Relaxed structures from a DFT study of Ca on Zn's site at the I2 stacking fault on (0001) in ZnO (P63mc)

They can include metastable forms and reference structures, such as a clean host or a free molecule. Learned potentials proposed many of the starting structures, and made any amorphous part.

A guest at one site (CaO120Zn119), relaxed in r2SCAN:
240
Lattice="9.7068 -5.6042 0 0 11.2085 0 -1.6178 -0.934 26.0828" pbc="T T T"
O 4.855 -2.801 1.964
O 8.091 -2.803 1.963
O 0.001 0 1.965
O 3.236 0.001 1.964
O 6.471 0 1.963
O 1.619 2.802 1.964
O 4.852 2.801 1.961
O 8.089 2.803 1.964
O 0.002 5.605 1.964
O 3.235 5.604 1.963
O 6.472 5.604 1.964
O 1.618 8.409 1.963
Zn 6.473 -3.736 2.588
Zn 1.619 -0.933 2.594
Zn 4.854 -0.933 2.593
Zn 8.09 -0.935 2.588
Zn 0.001 1.868 2.594
Zn 3.236 1.868 2.593
Zn 6.47 1.868 2.588
Zn 1.619 4.67 2.593
Zn 4.853 4.669 2.588
Zn 8.09 4.671 2.593
Zn 0.001 7.474 2.588
Zn 3.236 7.473 2.588
O 6.475 -3.736 4.563
O 1.619 -0.933 4.569
O 4.855 -0.934 4.568
O 8.091 -0.936 4.562
O 0.001 1.868 4.569
O 3.236 1.868 4.569
O 6.469 1.869 4.562
O 1.619 4.671 4.568
O 4.853 4.668 4.562
O 8.09 4.67 4.568
O 0.002 7.475 4.563
O 3.235 7.475 4.562
Zn 4.855 -2.805 5.189
Zn 8.09 -2.802 5.196
Zn 0.001 0 5.196
Zn 3.237 0.001 5.196
Zn 6.476 0.001 5.189
Zn 1.619 2.803 5.196
Zn 4.854 2.803 5.197
Zn 8.088 2.799 5.189
Zn -0.002 5.608 5.189
Zn 3.239 5.608 5.189
Zn 6.468 5.605 5.189
Zn 1.619 8.407 5.196
O 4.859 -2.811 7.162
O 8.091 -2.803 7.172
O -0.002 -0.001 7.173
O 3.239 -0.001 7.173
O 6.483 0.001 7.162
O 1.619 2.806 7.173
O 4.852 2.802 7.172
O 8.085 2.793 7.162
O -0.005 5.613 7.162
O 3.242 5.613 7.162
O 6.461 5.605 7.162
O 1.619 8.409 7.172
Zn 6.475 -3.74 7.802
Zn 1.618 -0.933 7.801
Zn 4.867 -0.941 7.772
Zn 8.095 -0.935 7.803
Zn 0.001 1.868 7.801
Zn 3.236 1.868 7.801
Zn 6.468 1.864 7.803
Zn 1.618 4.686 7.772
Zn 4.849 4.67 7.803
Zn 8.076 4.663 7.772
Zn -0.001 7.478 7.803
Zn 3.238 7.478 7.803
O 4.894 -0.956 9.74
O 8.05 4.648 9.739
O 1.619 4.716 9.74
O 6.488 -3.748 9.779
O 1.619 -0.922 9.78
O 8.108 -0.941 9.779
O 0.011 1.862 9.78
O 3.226 1.862 9.78
O 6.457 1.856 9.779
O 4.836 4.664 9.779
O -0.002 7.492 9.779
O 3.24 7.492 9.779
Zn 4.873 -2.807 10.408
Zn 8.101 -2.808 10.416
Zn -0.045 -0.026 10.363
Zn 3.282 -0.026 10.363
Zn 6.486 -0.013 10.408
Zn 4.843 2.796 10.416
Zn 8.072 2.797 10.408
Zn 1.619 2.856 10.363
Zn 0.005 5.623 10.408
Zn 3.232 5.623 10.408
Zn 6.458 5.592 10.408
Zn 1.619 8.419 10.416
O -0.174 -0.1 12.322
O 3.41 -0.1 12.322
O 1.618 3.003 12.322
O 4.894 -2.827 12.388
O 8.105 -2.811 12.401
O 6.514 -0.022 12.388
O 4.838 2.793 12.402
O 8.05 2.777 12.388
O 6.43 5.582 12.388
O -0.001 5.652 12.388
O 3.238 5.652 12.388
O 1.618 8.425 12.401
Zn 8.028 -4.684 13.023
Zn 3.279 -1.914 13.023
Zn 6.487 -1.876 13.034
Ca 1.618 0.934 13.027
Zn 4.916 0.92 13.023
Zn 8.09 0.934 13.045
Zn 6.457 3.728 13.034
Zn -0.018 3.797 13.023
Zn 3.255 3.796 13.023
Zn 4.854 6.538 13.045
Zn 1.618 6.556 13.034
Zn -0.042 9.294 13.023
O 8.09 -4.665 15.013
O 3.232 -1.87 15.013
O 6.469 -1.866 15.018
O 4.854 0.939 15.013
O 8.09 0.934 15.026
O -0.003 3.734 15.013
O 3.24 3.734 15.013
O 6.475 3.738 15.018
O 1.619 6.535 15.018
O 4.854 6.538 15.026
O 0.005 9.338 15.013
O 1.618 0.934 15.23
Zn 4.849 -0.931 15.647
Zn 1.619 4.665 15.647
Zn 8.095 4.673 15.646
Zn 6.471 -3.733 15.652
Zn 1.618 -0.965 15.707
Zn 8.087 -0.935 15.653
Zn -0.026 1.884 15.707
Zn 3.263 1.883 15.707
Zn 6.472 1.871 15.653
Zn 4.857 4.669 15.652
Zn 0.003 7.471 15.652
Zn 3.234 7.471 15.652
O 6.47 -3.736 17.628
O 4.854 -0.934 17.625
O 8.089 -0.933 17.628
O 6.473 1.868 17.628
O 1.618 4.67 17.625
O 4.855 4.671 17.628
O 8.089 4.67 17.625
O 0 7.471 17.628
O 3.237 7.471 17.628
O 1.618 -0.955 17.675
O -0.017 1.878 17.675
O 3.254 1.878 17.675
Zn 1.618 0.934 18.247
Zn 8.077 -4.677 18.275
Zn 3.248 -1.875 18.275
Zn 6.472 -1.868 18.258
Zn 4.866 0.928 18.275
Zn 8.09 0.934 18.259
Zn 6.471 3.736 18.257
Zn 0 3.75 18.275
Zn 3.237 3.75 18.275
Zn 1.618 6.539 18.257
Zn 4.854 6.538 18.259
Zn -0.011 9.333 18.275
O 8.085 -4.673 20.247
O 3.241 -1.871 20.247
O 6.472 -1.868 20.233
O 1.619 0.934 20.233
O 4.859 0.932 20.248
O 8.09 0.934 20.234
O 0.001 3.742 20.247
O 3.237 3.742 20.247
O 6.472 3.736 20.233
O 1.619 6.539 20.233
O 4.854 6.539 20.234
O -0.004 9.338 20.247
Zn 6.469 -3.734 20.869
Zn 1.619 -0.932 20.86
Zn 4.858 -0.936 20.873
Zn 8.086 -0.932 20.869
Zn 0.002 1.867 20.86
Zn 3.235 1.867 20.86
Zn 6.475 1.871 20.869
Zn 1.619 4.674 20.873
Zn 4.858 4.672 20.869
Zn 8.087 4.669 20.873
Zn 0.001 7.469 20.869
Zn 3.236 7.469 20.869
O 6.471 -3.735 22.843
O 1.618 -0.934 22.837
O 4.855 -0.935 22.846
O 8.088 -0.933 22.843
O 0 1.868 22.837
O 3.236 1.868 22.838
O 6.473 1.869 22.843
O 1.618 4.672 22.846
O 4.856 4.671 22.843
O 8.089 4.67 22.846
O 0.001 7.471 22.843
O 3.236 7.471 22.843
Zn 8.091 -4.669 23.468
Zn 3.234 -1.868 23.468
Zn 6.472 -1.868 23.473
Zn 1.618 0.934 23.465
Zn 4.853 0.936 23.468
Zn 8.09 0.934 23.472
Zn 0 3.735 23.468
Zn 3.237 3.735 23.468
Zn 6.472 3.736 23.474
Zn 1.618 6.539 23.473
Zn 4.854 6.538 23.472
Zn 0.002 9.341 23.468
O 8.09 -4.67 25.443
O 3.235 -1.868 25.443
O 6.472 -1.868 25.447
O 1.618 0.934 25.441
O 4.854 0.935 25.443
O 8.09 0.934 25.446
O 0 3.735 25.443
O 3.236 3.736 25.443
O 6.472 3.737 25.447
O 1.618 6.539 25.447
O 4.854 6.538 25.446
O 0.001 9.341 25.443
Zn 3.237 -3.735 26.072
Zn 6.473 -3.737 26.071
Zn -1.616 -0.933 26.073
Zn 1.618 -0.933 26.072
Zn 4.853 -0.934 26.07
Zn 0.001 1.868 26.072
Zn 3.235 1.868 26.069
Zn 6.471 1.868 26.072
Zn -1.616 4.67 26.072
Zn 1.618 4.669 26.07
Zn 4.853 4.67 26.072
Zn 0 7.474 26.071

A guest at one site (CaO120Zn119), relaxed in r2SCAN:
240
Lattice="9.7068 -5.6042 0 0 11.2085 0 -1.6178 -0.934 26.0828" pbc="T T T"
O 4.854 -2.803 1.952
O 8.095 -2.805 1.965
O 0 0 1.969
O 3.231 -0.004 1.965
O 6.471 0 1.955
O 1.612 2.8 1.965
O 4.852 2.801 1.952
O 8.088 2.808 1.965
O 0 5.605 1.952
O 3.235 5.604 1.955
O 6.476 5.6 1.965
O 1.619 8.412 1.965
Zn 6.47 -3.736 2.58
Zn 1.613 -0.932 2.607
Zn 4.855 -0.936 2.582
Zn 8.09 -0.932 2.582
Zn 0 1.863 2.607
Zn 3.237 1.868 2.58
Zn 6.468 1.868 2.582
Zn 1.616 4.672 2.581
Zn 4.852 4.668 2.582
Zn 8.093 4.673 2.607
Zn 0 7.471 2.58
Zn 3.238 7.472 2.582
O 6.467 -3.734 4.553
O 1.609 -0.929 4.588
O 4.857 -0.938 4.555
O 8.091 -0.929 4.555
O 0 1.858 4.588
O 3.24 1.871 4.553
O 6.466 1.867 4.555
O 1.616 4.675 4.555
O 4.85 4.666 4.555
O 8.098 4.675 4.588
O 0 7.467 4.553
O 3.241 7.472 4.555
Zn 4.853 -2.802 5.195
Zn 8.08 -2.796 5.178
Zn 3.246 0.005 5.178
Zn 6.471 0 5.187
Zn 1.627 2.808 5.178
Zn 4.854 2.802 5.195
Zn 8.088 2.791 5.178
Zn 0 5.603 5.195
Zn 3.236 5.604 5.187
Zn 6.461 5.609 5.178
Zn 1.619 8.395 5.178
Zn 0 0 5.254
O 8.066 -2.786 7.15
O 3.261 0.012 7.15
O 1.641 2.818 7.15
O 8.087 2.774 7.15
O 6.446 5.616 7.15
O 1.62 8.379 7.15
O 4.851 -2.801 7.17
O 6.471 0 7.158
O 4.855 2.803 7.17
O 0 5.602 7.17
O 3.236 5.604 7.158
O 0 0 7.261
Zn 6.469 -3.735 7.803
Zn 1.673 -0.966 7.763
Zn 4.863 -0.935 7.801
Zn 8.085 -0.925 7.802
Zn 0 1.931 7.762
Zn 3.238 1.869 7.804
Zn 6.466 1.86 7.801
Zn 8.034 4.638 7.762
Zn 1.622 4.679 7.801
Zn 4.844 4.669 7.801
Zn 0 7.47 7.803
Zn 3.241 7.464 7.801
O 1.809 -1.045 9.714
O 0 2.09 9.714
O 7.897 4.559 9.714
O 6.487 -3.745 9.784
O 4.898 -0.954 9.776
O 8.083 -0.885 9.776
O 6.432 1.839 9.775
O 3.22 1.859 9.784
O 1.623 4.719 9.775
O 4.808 4.651 9.775
O 3.275 7.443 9.775
O 0 7.491 9.784
Zn 4.866 -2.809 10.415
Zn 8.065 -2.739 10.416
Ca -0.001 0 10.351
Zn 3.301 -0.011 10.416
Zn 6.471 0 10.439
Zn 4.841 2.795 10.415
Zn 8.047 2.75 10.416
Zn 1.641 2.864 10.416
Zn 0 5.619 10.415
Zn 3.236 5.604 10.439
Zn 6.405 5.593 10.416
Zn 1.66 8.355 10.416
O 4.849 -2.8 12.4
O 8.082 -2.804 12.402
O 3.238 0.006 12.402
O 6.471 0 12.417
O 1.625 2.8 12.402
O 4.858 2.804 12.4
O 8.094 2.797 12.402
O 0 5.599 12.4
O 3.236 5.604 12.417
O 6.469 5.611 12.402
O 1.613 8.401 12.403
O 0 0 12.566
Zn 3.23 -1.865 13.032
Zn 6.465 -1.87 13.043
Zn 4.855 0.94 13.043
Zn 8.094 0.929 13.043
Zn 0 3.729 13.032
Zn 3.242 3.734 13.043
Zn 6.477 3.739 13.032
Zn 1.613 6.533 13.043
Zn 4.852 6.544 13.043
Zn 8.073 -4.661 13.084
Zn 1.634 0.943 13.084
Zn 0 9.321 13.084
O 3.232 -1.866 15.015
O 6.466 -1.867 15.023
O 4.857 0.938 15.023
O 8.09 0.928 15.023
O 0 3.731 15.015
O 3.241 3.737 15.023
O 6.475 3.738 15.015
O 1.616 6.532 15.023
O 4.849 6.542 15.023
O 8.074 -4.662 15.06
O 1.632 0.942 15.06
O 0 9.323 15.06
Zn 6.456 -3.728 15.67
Zn 1.617 -0.934 15.662
Zn 4.848 -0.931 15.651
Zn 8.089 -0.941 15.651
Zn 0 1.867 15.662
Zn 3.25 1.876 15.67
Zn 6.477 1.871 15.651
Zn 1.618 4.664 15.651
Zn 4.859 4.673 15.651
Zn 8.09 4.67 15.661
Zn 0 7.455 15.67
Zn 3.23 7.475 15.651
O 6.466 -3.733 17.643
O 1.619 -0.935 17.638
O 4.852 -0.933 17.627
O 8.088 -0.936 17.627
O 0 1.869 17.638
O 3.241 1.871 17.643
O 6.473 1.868 17.627
O 1.618 4.668 17.627
O 4.854 4.671 17.627
O 8.088 4.669 17.637
O 0 7.466 17.642
O 3.234 7.473 17.627
Zn 8.087 -4.67 18.259
Zn 3.237 -1.869 18.261
Zn 6.47 -1.864 18.262
Zn 1.619 0.935 18.26
Zn 4.858 0.933 18.262
Zn 8.086 0.93 18.262
Zn 0 3.738 18.261
Zn 3.237 3.74 18.262
Zn 6.47 3.735 18.26
Zn 1.621 6.535 18.262
Zn 4.849 6.537 18.262
Zn 0 9.338 18.259
O 8.088 -4.67 20.236
O 3.237 -1.869 20.236
O 6.471 -1.867 20.237
O 1.619 0.934 20.236
O 4.855 0.934 20.237
O 8.088 0.933 20.236
O 0 3.737 20.236
O 3.236 3.737 20.237
O 6.47 3.735 20.235
O 1.619 6.537 20.237
O 4.852 6.538 20.236
O 0 9.34 20.236
Zn 6.471 -3.736 20.861
Zn 1.617 -0.934 20.861
Zn 4.853 -0.934 20.865
Zn 8.089 -0.934 20.866
Zn 0 1.868 20.861
Zn 3.236 1.868 20.862
Zn 6.472 1.869 20.865
Zn 1.618 4.67 20.865
Zn 4.854 4.67 20.865
Zn 8.089 4.67 20.862
Zn 0 7.472 20.861
Zn 3.236 7.472 20.866
O 6.471 -3.737 22.837
O 1.617 -0.934 22.837
O 4.853 -0.934 22.839
O 8.089 -0.934 22.841
O -0.001 1.867 22.837
O 3.235 1.868 22.838
O 6.472 1.869 22.839
O 1.618 4.67 22.839
O 4.855 4.67 22.839
O 8.089 4.67 22.837
O -0.001 7.473 22.837
O 3.236 7.472 22.841
Zn 8.089 -4.671 23.466
Zn 3.234 -1.867 23.465
Zn 6.471 -1.87 23.465
Zn 1.617 0.933 23.465
Zn 4.854 0.935 23.465
Zn 8.089 0.935 23.467
Zn 0 3.734 23.465
Zn 3.237 3.736 23.465
Zn 6.473 3.737 23.468
Zn 1.616 6.539 23.465
Zn 4.855 6.538 23.467
Zn -0.001 9.341 23.466
O 8.089 -4.673 25.441
O 3.233 -1.866 25.44
O 6.471 -1.871 25.44
O 1.616 0.933 25.441
O 4.856 0.935 25.44
O 8.089 0.936 25.443
O 0 3.733 25.44
O 3.238 3.738 25.44
O 6.473 3.737 25.443
O 1.615 6.539 25.44
O 4.855 6.537 25.443
O -0.002 9.341 25.441
Zn 6.474 -3.738 26.072
Zn -1.617 -0.934 26.076
Zn 1.615 -0.935 26.071
Zn 4.853 -0.934 26.063
Zn 8.089 -0.935 26.061
Zn -0.002 1.866 26.071
Zn 3.235 1.868 26.061
Zn 6.471 1.871 26.072
Zn 1.618 4.67 26.063
Zn 4.856 4.669 26.072
Zn 0 7.475 26.072
Zn 3.235 7.472 26.061

A guest at one site (CaO120Zn119), relaxed in r2SCAN:
240
Lattice="9.7068 -5.6042 0 0 11.2085 0 -1.6178 -0.934 26.0828" pbc="T T T"
Zn 0 0 -0.002
O 4.853 -2.803 1.971
O 8.089 -2.802 1.969
O 0 -0.001 1.971
O 3.235 -0.001 1.967
O 6.472 -0.001 1.967
O 1.617 2.801 1.967
O 4.853 2.802 1.965
O 8.088 2.801 1.967
O -0.001 5.603 1.971
O 3.236 5.604 1.967
O 6.471 5.603 1.967
O 1.618 8.406 1.969
Zn 6.471 -3.738 2.595
Zn 1.618 -0.934 2.597
Zn 4.853 -0.934 2.595
Zn 8.088 -0.935 2.598
Zn 0 1.868 2.597
Zn 3.236 1.868 2.593
Zn 6.471 1.868 2.594
Zn 1.618 4.669 2.595
Zn 4.853 4.669 2.594
Zn 8.088 4.669 2.596
Zn -0.001 7.472 2.595
Zn 3.235 7.471 2.598
O 6.472 -3.737 4.569
O 1.618 -0.934 4.571
O 4.855 -0.934 4.57
O 8.09 -0.935 4.572
O 0 1.867 4.571
O 3.236 1.868 4.568
O 6.472 1.867 4.569
O 1.619 4.67 4.57
O 4.853 4.67 4.569
O 8.088 4.669 4.571
O 0 7.472 4.569
O 3.236 7.473 4.572
Zn 4.855 -2.802 5.197
Zn 8.089 -2.804 5.198
Zn -0.001 -0.001 5.199
Zn 3.236 0 5.196
Zn 6.472 0 5.199
Zn 1.619 2.802 5.196
Zn 4.854 2.802 5.195
Zn 8.09 2.8 5.197
Zn 0.001 5.605 5.197
Zn 3.236 5.604 5.199
Zn 6.471 5.605 5.197
Zn 1.617 8.406 5.198
O 4.858 -2.802 7.172
O 8.088 -2.806 7.172
O -0.002 -0.002 7.174
O 3.236 0 7.171
O 6.474 -0.002 7.174
O 1.619 2.802 7.171
O 4.854 2.802 7.17
O 8.091 2.799 7.172
O 0.003 5.607 7.172
O 3.237 5.607 7.174
O 6.47 5.607 7.172
O 1.615 8.406 7.172
Zn 6.472 -3.737 7.81
Zn 1.619 -0.934 7.798
Zn 4.854 -0.935 7.798
Zn 8.095 -0.937 7.796
Zn 0.001 1.868 7.798
Zn 3.237 1.868 7.799
Zn 6.472 1.868 7.798
Zn 1.618 4.669 7.798
Zn 4.855 4.669 7.798
Zn 8.084 4.667 7.796
Zn 0.001 7.472 7.81
Zn 3.237 7.478 7.796
O 6.473 -3.736 9.787
O 1.619 -0.931 9.772
O 4.855 -0.931 9.773
O 8.106 -0.943 9.769
O 0.004 1.867 9.772
O 3.237 1.868 9.773
O 6.47 1.867 9.772
O 1.621 4.669 9.772
O 4.853 4.669 9.773
O 8.075 4.661 9.769
O 0.001 7.472 9.787
O 3.237 7.49 9.769
Zn 4.855 -2.795 10.414
Zn 8.096 -2.806 10.414
Zn -0.012 -0.008 10.379
Zn 3.237 0.001 10.404
Zn 6.486 -0.008 10.379
Zn 1.62 2.802 10.404
Zn 4.854 2.802 10.404
Zn 8.084 2.798 10.414
Zn 0.008 5.601 10.414
Zn 3.237 5.619 10.379
Zn 6.466 5.601 10.414
Zn 1.619 8.413 10.414
O 4.857 -2.781 12.395
O 8.107 -2.814 12.395
O -0.038 -0.022 12.351
O 3.237 0.012 12.388
O 6.512 -0.022 12.351
O 1.629 2.797 12.388
O 4.845 2.797 12.388
O 8.073 2.79 12.395
O 0.02 5.596 12.395
O 3.237 5.65 12.351
O 6.454 5.596 12.395
O 1.617 8.427 12.395
Zn 8.077 -4.684 13.021
Zn 3.237 -1.852 13.034
Zn 6.491 -1.873 13.021
Zn 1.574 0.909 12.973
Zn 4.9 0.908 12.973
Zn 8.104 0.921 13.022
Zn 0.015 3.729 13.034
Zn 6.459 3.729 13.035
Zn 3.237 3.788 12.973
Zn 1.624 6.557 13.021
Zn 4.85 6.557 13.021
Zn -0.017 9.335 13.021
O 1.448 0.835 14.93
O 5.026 0.835 14.93
O 3.237 3.934 14.93
O 8.047 -4.694 15.002
O 6.515 -1.893 15.002
O 3.237 -1.843 15.021
O 8.133 0.91 15.002
O 0.022 3.724 15.021
O 6.451 3.724 15.021
O 1.619 6.588 15.002
O 4.855 6.588 15.002
O -0.041 9.316 15.002
Zn 1.571 -0.975 15.636
Zn 4.903 -0.975 15.636
Zn 8.109 -0.945 15.646
Zn -0.059 1.847 15.636
Zn 6.533 1.848 15.636
Ca 3.237 1.868 15.64
Zn 1.607 4.733 15.636
Zn 4.866 4.733 15.636
Zn 8.071 4.66 15.646
Zn 3.237 7.494 15.646
Zn 6.472 -3.736 15.657
Zn 0.001 7.473 15.657
O 6.472 -3.736 17.633
O 1.614 -0.93 17.62
O 4.859 -0.93 17.62
O 8.094 -0.936 17.626
O 0.002 1.863 17.62
O 6.471 1.863 17.62
O 1.624 4.673 17.62
O 4.849 4.673 17.62
O 8.085 4.668 17.626
O 0.001 7.473 17.633
O 3.236 7.478 17.626
O 3.236 1.869 17.839
Zn 8.088 -4.673 18.259
Zn 3.236 -1.859 18.251
Zn 6.476 -1.867 18.259
Zn 1.592 0.919 18.316
Zn 4.881 0.919 18.316
Zn 8.091 0.931 18.259
Zn 0.008 3.733 18.251
Zn 6.465 3.732 18.251
Zn 3.236 3.767 18.316
Zn 1.621 6.542 18.259
Zn 4.852 6.542 18.259
Zn -0.003 9.342 18.259
O 8.088 -4.67 20.234
O 3.236 -1.867 20.23
O 6.473 -1.869 20.234
O 8.091 0.934 20.234
O 0.001 3.736 20.23
O 6.471 3.736 20.23
O 1.618 6.54 20.234
O 4.854 6.54 20.234
O -0.001 9.34 20.234
O 1.601 0.924 20.283
O 4.871 0.924 20.283
O 3.236 3.757 20.283
Zn 6.472 -3.736 20.865
Zn 1.618 -0.948 20.882
Zn 4.854 -0.948 20.882
Zn 8.09 -0.934 20.863
Zn -0.012 1.875 20.882
Zn 3.236 1.868 20.855
Zn 6.484 1.875 20.882
Zn 1.606 4.678 20.882
Zn 4.866 4.678 20.882
Zn 8.089 4.671 20.863
Zn 0 7.473 20.865
Zn 3.236 7.473 20.863
O 6.471 -3.736 22.84
O 8.089 -0.934 22.839
O 3.235 1.868 22.841
O 8.089 4.67 22.839
O 0 7.472 22.84
O 3.235 7.472 22.839
O 1.617 -0.94 22.854
O 4.853 -0.94 22.854
O -0.006 1.871 22.854
O 6.476 1.871 22.854
O 1.612 4.673 22.854
O 4.858 4.673 22.854
Zn 8.085 -4.673 23.475
Zn 3.235 -1.872 23.48
Zn 6.475 -1.87 23.475
Zn 1.619 0.935 23.467
Zn 4.852 0.935 23.466
Zn 8.092 0.932 23.475
Zn -0.004 3.738 23.48
Zn 3.235 3.735 23.467
Zn 6.474 3.738 23.48
Zn 1.618 6.543 23.475
Zn 4.853 6.543 23.475
Zn -0.004 9.339 23.475
O 8.087 -4.672 25.449
O 6.473 -1.869 25.449
O 1.617 0.933 25.445
O 4.853 0.933 25.444
O 8.09 0.933 25.449
O 3.235 3.736 25.444
O 1.618 6.54 25.449
O 4.853 6.54 25.449
O -0.002 9.339 25.449
O 3.235 -1.87 25.453
O -0.001 3.736 25.453
O 6.472 3.737 25.453
Zn 6.471 -3.736 26.078
Zn 1.616 -0.933 26.074
Zn 4.854 -0.933 26.074
Zn 8.088 -0.934 26.08
Zn 0 1.866 26.074
Zn 3.235 1.868 26.071
Zn 6.47 1.866 26.074
Zn 1.619 4.67 26.074
Zn 4.852 4.67 26.074
Zn 0 7.472 26.078
Zn 3.235 7.471 26.08
